Relaxed surfaces of SbIMg2 (I-42d)

Miller indices refer to the conventional cell with roughly a = 6.5 Å, c = 12.9 Å. A slab's termination, or an adsorbate's site, needn't be the most stable one. Unless it was free, the lattice is the bulk crystal's, which may come from another functional.

A (101) slab (6 I, 12 Mg and 6 Sb atoms), relaxed in r2SCAN+rVV10 with the first 11 atoms held:
24
Lattice="6.487 0 0 -3.2435 7.494 0 0 0 30.8957" pbc="T T F"
Sb 3.244 0.237 11.546
Mg -1.622 5.621 12.04
I 0 3.282 13.008
Mg 4.602 1.058 13.739
I 3.244 6.328 14.47
Mg 1.622 3.989 15.438
Sb 3.244 1.879 15.932
Mg -1.359 7.148 16.663
Sb 0 4.924 17.394
Mg 4.865 2.813 17.888
I 0 0.475 18.856
I 0.184 6.211 7.143
I 0.053 1.802 8.562
Mg -1.173 4.34 8.571
Mg 1.637 6.992 9.487
Sb 3.153 4.772 10.083
Mg 1.906 2.445 10.767
Mg 1.393 5.78 19.548
I 3.28 3.49 20.342
Mg 1.478 1.213 21.472
Sb -0.103 6.542 21.695
Mg -0.939 4.036 22.317
Mg 4.893 0.425 23.178
Sb 0.328 2.162 23.76

A (101) slab (12 I, 24 Mg and 12 Sb atoms), relaxed in r2SCAN+rVV10 with the first 22 atoms held:
48
Lattice="6.487 0 0 0 14.988 0 0 0 31.8638" pbc="T T F"
I 0 3.282 12.277
I 3.244 10.776 12.277
Mg 4.602 1.058 13.008
Mg 1.359 8.552 13.008
I 3.244 6.328 13.739
I 0 13.822 13.739
Mg 1.622 3.989 14.707
Mg 4.865 11.483 14.707
Sb 3.244 1.879 15.201
Sb 0 9.373 15.201
Mg 5.128 7.148 15.932
Mg 1.885 14.642 15.932
Sb 0 4.924 16.663
Sb 3.244 12.418 16.663
Mg 4.865 2.813 17.157
Mg 1.622 10.307 17.157
I 0 0.475 18.125
I 3.244 7.969 18.125
Mg 1.359 5.744 18.856
Mg 4.602 13.238 18.856
I 3.244 3.52 19.587
I 0 11.014 19.587
I 0.157 1.63 7.908
I 3.439 8.897 7.932
Sb 3.652 4.489 8.834
Sb 6.431 12.123 9.137
Mg 5.272 14.625 9.14
Mg 1.283 9.834 9.238
Mg 1.937 6.432 9.279
Mg 2.113 2.439 9.781
Mg 4.922 10.059 10.106
Sb 0.013 7.797 10.736
Sb 3.24 0.157 10.847
Mg 4.872 5.425 11.041
Mg 1.506 13.1 11.184
Mg 4.75 8.69 20.68
Mg 1.629 1.378 20.823
Sb 6.483 6.646 21.017
Sb 3.256 13.993 21.128
Mg 1.679 11.731 21.758
Mg 5.357 4.363 22.082
Mg 5.18 0.37 22.585
Mg 4.526 11.956 22.626
Mg 2.029 7.165 22.724
Sb 3.187 9.667 22.727
Sb 0.409 2.314 23.03
I 0.195 12.894 23.932
I 3.401 5.173 23.956

A (102) slab (10 I, 20 Mg and 10 Sb atoms), relaxed in r2SCAN+rVV10:
40
Lattice="6.487 0 0 0 18.7319 0 0 0 24.0578" pbc="T T F"
Sb 3.379 11.777 6.667
Sb 3.565 6.953 6.807
Mg 2.353 9.369 7.327
I 3.175 16.484 7.465
I 3.177 2.468 7.607
Mg 1.727 13.514 7.849
Mg 2.014 5.165 7.972
Mg 1.926 0.036 8.317
Mg 4.725 11.902 9.007
Mg 4.403 7.283 9.372
I 6.471 9.427 9.478
Sb 6.329 13.987 9.718
Mg 4.992 16.332 9.732
Sb 6.243 0.029 9.847
I 6.351 4.745 9.795
Mg 4.76 2.269 10.132
Sb 3.096 7.175 11.784
Mg 1.408 0.216 12.039
Mg 1.85 4.778 12.029
Mg 1.408 9.34 12.019
I 3.113 11.796 11.965
Mg 1.249 14.144 12.029
I 3.113 16.492 12.092
Sb 3.096 2.381 12.274
Mg 4.76 7.287 13.926
Sb 6.243 9.527 14.211
I 6.351 4.811 14.263
Mg 4.992 11.956 14.326
Sb 6.329 14.3 14.34
I 6.471 0.129 14.579
Mg 4.403 2.273 14.686
Mg 4.725 16.386 15.051
Mg 1.926 9.519 15.741
Mg 2.014 4.391 16.086
Mg 1.727 14.774 16.209
I 3.177 7.088 16.451
I 3.175 11.804 16.593
Mg 2.353 0.187 16.731
Sb 3.565 2.603 17.251
Sb 3.379 16.511 17.391
